Relaxed structures: Pm-3m NbIr3(100) on Fm-3m TiN(100)

5 cells of NbIr3(100) on 9 of TiN(100), with [02-1] along [011]; the film is strained by +3.3% and +3.3% in the plane and −2.1% along its normal. The learned potential PET-MAD placed the film on the substrate, for up to three pairs of terminations. DFT then relaxed up to 6 Å on each side of the interface, with the rest of the substrate held and the rest of the film rigid, and the same atoms of each slab alone.

The interface (45 Ir, 54 N, 15 Nb and 54 Ti atoms), relaxed in r2SCAN+rVV10:
168
Lattice="8.9787 0 0 0 8.9787 0 0 0 35.84" pbc="T T F"
N 0.001 0 6.826
N 2.994 0 6.826
N 5.987 0 6.826
N 0.001 2.993 6.826
N 2.994 2.993 6.826
N 5.987 2.993 6.826
N 0.001 5.985 6.826
N 2.994 5.985 6.826
N 5.987 5.985 6.826
Ti 1.496 1.494 7.008
Ti 4.489 1.494 7.008
Ti 7.482 1.494 7.008
Ti 1.496 4.487 7.008
Ti 4.489 4.487 7.008
Ti 7.482 4.487 7.008
Ti 1.496 7.48 7.008
Ti 4.489 7.48 7.008
Ti 7.482 7.48 7.008
N 1.496 1.495 8.989
N 4.489 1.495 8.989
N 7.482 1.495 8.989
Ti 2.991 2.991 9.009
Ti 5.984 2.991 9.009
Ti 8.976 2.991 9.009
N 1.496 4.488 8.989
N 4.489 4.488 8.989
N 7.482 4.488 8.989
Ti 2.991 5.984 9.009
Ti 5.984 5.984 9.009
Ti 8.976 5.984 9.009
N 1.496 7.481 8.989
N 4.489 7.481 8.989
N 7.482 7.481 8.989
Ti 2.991 8.977 9.009
Ti 5.984 8.977 9.009
Ti 8.976 8.977 9.009
Ti 1.494 1.496 11.089
Ti 4.487 1.496 11.089
Ti 7.48 1.496 11.089
N -0.001 2.992 11.119
N 2.992 2.992 11.119
N 5.985 2.992 11.119
Ti 1.494 4.489 11.089
Ti 4.487 4.489 11.089
Ti 7.48 4.489 11.089
N -0.001 5.984 11.119
N 2.992 5.984 11.119
N 5.985 5.984 11.119
Ti 1.494 7.482 11.089
Ti 4.487 7.482 11.089
Ti 7.48 7.482 11.089
N -0.001 8.977 11.119
N 2.992 8.977 11.119
N 5.985 8.977 11.119
Ti 2.991 0.003 13.182
Ti 5.989 0.013 13.227
N 1.493 1.495 13.192
N 4.485 1.502 13.189
N 7.481 1.503 13.207
Ti 2.982 2.998 13.227
Ti 5.985 3.005 13.217
Ti 8.972 2.995 13.215
N 1.492 4.491 13.209
N 4.492 4.494 13.204
N 7.484 4.494 13.203
Ti 0 5.985 13.215
Ti 3.007 5.987 13.228
Ti 5.991 5.988 13.217
N 1.502 7.481 13.194
N 4.492 7.49 13.192
N 7.484 7.482 13.206
Ti 0 8.969 13.228
N 2.994 0.006 15.32
N 6.002 0.036 15.299
Ti 1.474 1.432 15.299
Ti 4.423 1.522 15.292
Ti 7.469 1.551 15.294
N 2.964 3.012 15.299
N 5.968 3.008 15.339
N 8.973 2.979 15.342
Ti 1.45 4.479 15.297
Ti 4.536 4.511 15.291
Ti 7.487 4.498 15.304
N 0.022 5.987 15.346
N 3.026 5.977 15.306
N 5.994 6.012 15.344
Ti 7.501 7.445 15.295
Ti 1.57 7.465 15.303
Ti 4.512 7.558 15.298
N 8.967 8.953 15.305
Ti 5.937 0.181 17.291
Ti 2.825 2.935 17.293
Ti 3.159 6.024 17.306
Ti 0.053 8.82 17.306
N 4.393 1.594 17.435
Ti 8.894 2.933 17.418
Ti 5.919 3.088 17.41
Ti 0.085 5.913 17.431
Ti 6.069 6.078 17.424
N 1.613 7.398 17.45
N 4.58 7.598 17.433
N 1.403 1.4 17.453
N 7.46 1.488 17.513
N 1.518 4.462 17.498
N 4.467 4.505 17.545
N 7.486 4.509 17.491
N 7.504 7.517 17.53
Ti 3.006 0.003 17.729
Ir 1.24 3.791 19.54
Ir 6.735 1.828 19.555
Ir 4.803 5.341 19.583
Ir 8.289 7.245 19.569
Nb 0.551 1.063 19.714
Nb 4.031 2.547 19.72
Nb 7.504 4.532 19.68
Nb 2.004 6.568 19.727
Nb 5.51 8.016 19.734
Ir 3.026 0.057 20.084
Ir 7.514 0.057 21.489
Ir 4.969 0.978 21.54
Ir 2.103 2.005 21.54
Ir 8.449 2.782 21.47
Ir 5.75 3.608 21.476
Ir 3.01 4.549 21.488
Ir 0.29 5.478 21.473
Ir 6.578 6.299 21.479
Ir 3.942 7.093 21.55
Ir 1.078 8.12 21.549
Ir 3.022 0.06 23.381
Ir 6.645 1.861 23.437
Ir 1.219 3.678 23.437
Ir 4.826 5.413 23.439
Ir 8.38 7.233 23.439
Nb 0.313 0.968 23.48
Nb 3.931 2.765 23.478
Nb 7.512 4.546 23.48
Nb 2.111 6.326 23.48
Nb 5.731 8.127 23.479
Ir 7.51 0.057 25.3
Ir 4.818 0.955 25.3
Ir 2.122 1.853 25.3
Ir 8.41 2.751 25.3
Ir 5.714 3.649 25.3
Ir 3.023 4.547 25.3
Ir 0.327 5.444 25.3
Ir 6.614 6.343 25.3
Ir 3.918 7.24 25.3
Ir 1.227 8.138 25.3
Ir 3.022 0.053 27.25
Nb 0.332 0.958 27.32
Ir 6.613 1.849 27.25
Nb 3.923 2.753 27.32
Ir 1.226 3.644 27.25
Nb 7.515 4.549 27.32
Ir 4.817 5.44 27.25
Nb 2.127 6.345 27.32
Ir 8.409 7.236 27.25
Nb 5.719 8.14 27.32
Ir 7.516 0.054 29.006
Ir 4.818 0.953 29.006
Ir 2.129 1.85 29.006
Ir 8.41 2.748 29.006
Ir 5.721 3.646 29.006
Ir 3.022 4.544 29.006
Ir 0.334 5.442 29.006
Ir 6.614 6.34 29.006
Ir 3.925 7.237 29.006
Ir 1.227 8.136 29.006

The strained slab of Pm-3m NbIr3(100) alone (45 Ir and 15 Nb atoms), relaxed in r2SCAN+rVV10:
60
Lattice="8.9787 0 0 0 8.9787 0 0 0 22.4" pbc="T T F"
Ir 3.048 0.107 6.583
Nb 0.346 1.007 6.568
Ir 6.64 1.903 6.583
Nb 3.938 2.803 6.568
Ir 1.252 3.698 6.583
Nb 7.53 4.598 6.568
Ir 4.844 5.494 6.583
Nb 2.143 6.394 6.568
Ir 8.435 7.29 6.583
Nb 5.734 8.189 6.568
Ir 7.534 0.107 8.353
Ir 4.841 1.006 8.352
Ir 2.147 1.902 8.353
Ir 8.433 2.802 8.353
Ir 5.738 3.698 8.353
Ir 3.046 4.598 8.352
Ir 0.351 5.494 8.352
Ir 6.637 6.394 8.353
Ir 3.943 7.29 8.353
Ir 1.25 8.189 8.352
Ir 3.045 0.108 10.29
Nb 0.351 1.006 10.331
Ir 6.636 1.903 10.29
Nb 3.942 2.801 10.331
Ir 1.249 3.699 10.29
Nb 7.534 4.597 10.331
Ir 4.841 5.495 10.29
Nb 2.147 6.393 10.331
Ir 8.432 7.291 10.29
Nb 5.738 8.189 10.331
Ir 7.532 0.108 12.152
Ir 4.841 1.006 12.152
Ir 2.145 1.903 12.152
Ir 8.433 2.802 12.152
Ir 5.737 3.699 12.152
Ir 3.045 4.597 12.152
Ir 0.349 5.495 12.152
Ir 6.637 6.393 12.152
Ir 3.941 7.291 12.152
Ir 1.25 8.189 12.152
Ir 3.045 0.103 14.102
Ir 6.636 1.899 14.102
Ir 1.249 3.695 14.102
Ir 4.84 5.491 14.102
Ir 8.432 7.286 14.102
Nb 0.354 1.008 14.172
Nb 3.946 2.804 14.172
Nb 7.537 4.599 14.172
Nb 2.15 6.395 14.172
Nb 5.742 8.191 14.172
Ir 7.539 0.105 15.858
Ir 4.841 1.003 15.858
Ir 2.152 1.901 15.858
Ir 8.432 2.799 15.858
Ir 5.743 3.696 15.858
Ir 3.045 4.595 15.858
Ir 0.356 5.492 15.858
Ir 6.637 6.39 15.858
Ir 3.948 7.288 15.858
Ir 1.249 8.186 15.858

The interface (45 Ir, 54 N, 15 Nb and 54 Ti atoms), relaxed in r2SCAN+rVV10:
168
Lattice="8.9787 0 0 0 8.9787 0 0 0 35.84" pbc="T T F"
N 0.001 0 6.773
N 2.994 0 6.773
N 5.987 0 6.773
N 0.001 2.993 6.773
N 2.994 2.993 6.773
N 5.987 2.993 6.773
N 0.001 5.985 6.773
N 2.994 5.985 6.773
N 5.987 5.985 6.773
Ti 1.496 1.494 6.956
Ti 4.489 1.494 6.956
Ti 7.482 1.494 6.956
Ti 1.496 4.487 6.956
Ti 4.489 4.487 6.956
Ti 7.482 4.487 6.956
Ti 1.496 7.48 6.956
Ti 4.489 7.48 6.956
Ti 7.482 7.48 6.956
N 1.496 1.495 8.937
N 4.489 1.495 8.937
N 7.482 1.495 8.937
N 1.496 4.488 8.937
N 4.489 4.488 8.937
N 7.482 4.488 8.937
N 1.496 7.481 8.937
N 4.489 7.481 8.937
N 7.482 7.481 8.937
Ti 2.991 2.991 8.957
Ti 5.984 2.991 8.957
Ti 8.976 2.991 8.957
Ti 2.991 5.984 8.957
Ti 5.984 5.984 8.957
Ti 8.976 5.984 8.957
Ti 2.991 8.977 8.957
Ti 5.984 8.977 8.957
Ti 8.976 8.977 8.957
Ti 1.494 1.496 11.037
Ti 4.487 1.496 11.037
Ti 7.48 1.496 11.037
Ti 1.494 4.489 11.037
Ti 4.487 4.489 11.037
Ti 7.48 4.489 11.037
Ti 1.494 7.482 11.037
Ti 4.487 7.482 11.037
Ti 7.48 7.482 11.037
N -0.001 2.992 11.066
N 2.992 2.992 11.066
N 5.985 2.992 11.066
N -0.001 5.984 11.066
N 2.992 5.984 11.066
N 5.985 5.984 11.066
N -0.001 8.977 11.066
N 2.992 8.977 11.066
N 5.985 8.977 11.066
N 1.494 1.496 13.136
N 4.489 1.496 13.136
N 7.48 1.496 13.117
N 7.48 4.488 13.136
N 7.481 7.483 13.137
Ti 2.995 0.004 13.168
Ti 8.978 0.007 13.158
Ti 2.987 2.988 13.168
Ti 5.984 2.986 13.157
Ti 8.971 2.993 13.157
N 1.496 4.496 13.17
N 4.481 4.49 13.17
Ti 2.991 5.986 13.167
Ti 5.988 5.982 13.167
Ti 8.973 5.989 13.169
N 1.501 7.481 13.17
N 4.486 7.475 13.171
Ti 5.991 8.978 13.157
Ti 1.514 1.518 15.249
Ti 4.47 1.474 15.25
Ti 7.481 1.497 15.216
Ti 7.458 4.507 15.249
Ti 7.5 7.463 15.25
N 0.007 0.005 15.292
N 2.974 2.997 15.328
N 5.975 2.988 15.291
N 8.972 3.002 15.291
Ti 1.484 4.53 15.275
Ti 4.446 4.48 15.276
N 0.002 6.003 15.328
N 5.98 5.969 15.329
Ti 4.497 7.441 15.277
Ti 1.537 7.493 15.276
N 3.008 8.975 15.329
N 5.99 8.97 15.292
N 2.99 5.986 15.376
N 7.481 1.497 17.214
N 1.478 1.484 17.274
N 4.505 1.511 17.274
N 7.495 4.473 17.271
N 7.467 7.498 17.277
N 4.448 4.449 17.433
N 1.452 4.528 17.433
N 4.528 7.443 17.434
N 1.533 7.525 17.433
Ti 3.102 0.034 17.498
Ti 0.026 0.111 17.461
Ti 5.959 2.883 17.462
Ti 2.884 2.96 17.49
Ti 8.868 3.02 17.464
Ti 6.015 5.875 17.5
Ti 8.941 6.093 17.489
Ti 6.096 8.953 17.462
Ti 2.988 5.986 17.614
Ir 3.947 4.203 19.578
Ir 1.194 5.028 19.578
Ir 4.77 6.957 19.577
Ir 2.018 7.779 19.577
Ir 5.666 0.589 19.841
Ir 2.982 1.503 19.795
Ir 0.297 2.417 19.847
Ir 6.558 3.308 19.844
Ir 7.471 5.993 19.795
Ir 8.385 8.677 19.843
Nb 2.982 5.992 21.402
Nb 1.213 0.565 21.51
Nb 4.749 2.44 21.509
Ir 2.145 3.363 21.529
Nb 8.408 4.226 21.51
Ir 5.612 5.156 21.529
Ir 0.353 6.83 21.528
Nb 6.533 7.763 21.509
Ir 3.819 8.622 21.528
Ir 7.47 1.501 21.558
Ir 5.665 0.609 23.464
Ir 2.982 1.503 23.474
Ir 0.299 2.398 23.463
Ir 6.577 3.309 23.463
Ir 3.88 4.205 23.477
Ir 1.194 5.094 23.477
Ir 7.471 5.993 23.474
Ir 4.77 6.89 23.477
Ir 2.084 7.781 23.477
Ir 8.366 8.675 23.464
Nb 1.185 0.608 25.281
Ir 7.473 1.502 25.346
Nb 4.776 2.403 25.281
Ir 2.086 3.297 25.346
Nb 8.368 4.199 25.281
Ir 5.677 5.093 25.346
Nb 2.98 5.995 25.281
Ir 0.29 6.889 25.346
Nb 6.572 7.79 25.281
Ir 3.881 8.684 25.346
Ir 5.675 0.604 27.286
Ir 2.981 1.502 27.285
Ir 0.288 2.399 27.286
Ir 6.572 3.298 27.285
Ir 3.88 4.195 27.286
Ir 1.185 5.093 27.285
Ir 7.471 5.991 27.286
Ir 4.776 6.889 27.285
Ir 2.084 7.787 27.286
Ir 8.368 8.685 27.285
Nb 1.186 0.607 29.057
Ir 7.474 1.5 29.076
Nb 4.777 2.403 29.057
Ir 2.087 3.296 29.076
Nb 8.369 4.198 29.057
Ir 5.679 5.092 29.076
Nb 2.982 5.994 29.057
Ir 0.291 6.887 29.076
Nb 6.573 7.79 29.057
Ir 3.883 8.683 29.076

The strained slab of Pm-3m NbIr3(100) alone (45 Ir and 15 Nb atoms), relaxed in r2SCAN+rVV10:
60
Lattice="8.9787 0 0 0 8.9787 0 0 0 22.4" pbc="T T F"
Ir 5.675 0.61 6.549
Ir 2.982 1.507 6.549
Ir 0.288 2.405 6.549
Ir 6.573 3.303 6.549
Ir 3.879 4.201 6.549
Ir 1.186 5.099 6.549
Ir 7.471 5.997 6.549
Ir 4.777 6.894 6.549
Ir 2.083 7.792 6.549
Ir 8.369 8.69 6.549
Nb 1.185 0.61 8.216
Nb 4.777 2.406 8.216
Nb 8.368 4.201 8.216
Nb 2.981 5.997 8.216
Nb 6.573 7.793 8.216
Ir 7.471 1.508 8.332
Ir 2.083 3.303 8.332
Ir 5.675 5.099 8.332
Ir 0.288 6.895 8.332
Ir 3.879 8.69 8.332
Ir 5.675 0.609 10.252
Ir 2.982 1.507 10.252
Ir 0.288 2.405 10.252
Ir 6.573 3.303 10.252
Ir 3.879 4.201 10.252
Ir 1.186 5.098 10.252
Ir 7.471 5.997 10.252
Ir 4.777 6.894 10.252
Ir 2.084 7.792 10.252
Ir 8.369 8.69 10.252
Nb 1.184 0.612 12.061
Ir 7.472 1.505 12.126
Nb 4.776 2.407 12.061
Ir 2.085 3.301 12.126
Nb 8.367 4.203 12.061
Ir 5.677 5.097 12.126
Nb 2.98 5.999 12.061
Ir 0.289 6.893 12.126
Nb 6.572 7.794 12.061
Ir 3.881 8.688 12.126
Ir 5.675 0.608 14.066
Ir 2.98 1.506 14.065
Ir 0.288 2.403 14.066
Ir 6.572 3.302 14.065
Ir 3.879 4.199 14.066
Ir 1.184 5.097 14.065
Ir 7.471 5.995 14.066
Ir 4.776 6.893 14.065
Ir 2.084 7.79 14.066
Ir 8.367 8.689 14.065
Nb 1.186 0.611 15.837
Nb 4.777 2.407 15.837
Nb 8.368 4.202 15.837
Nb 2.981 5.998 15.837
Nb 6.573 7.794 15.837
Ir 7.474 1.504 15.856
Ir 2.087 3.3 15.856
Ir 5.678 5.096 15.856
Ir 0.291 6.891 15.856
Ir 3.882 8.687 15.856
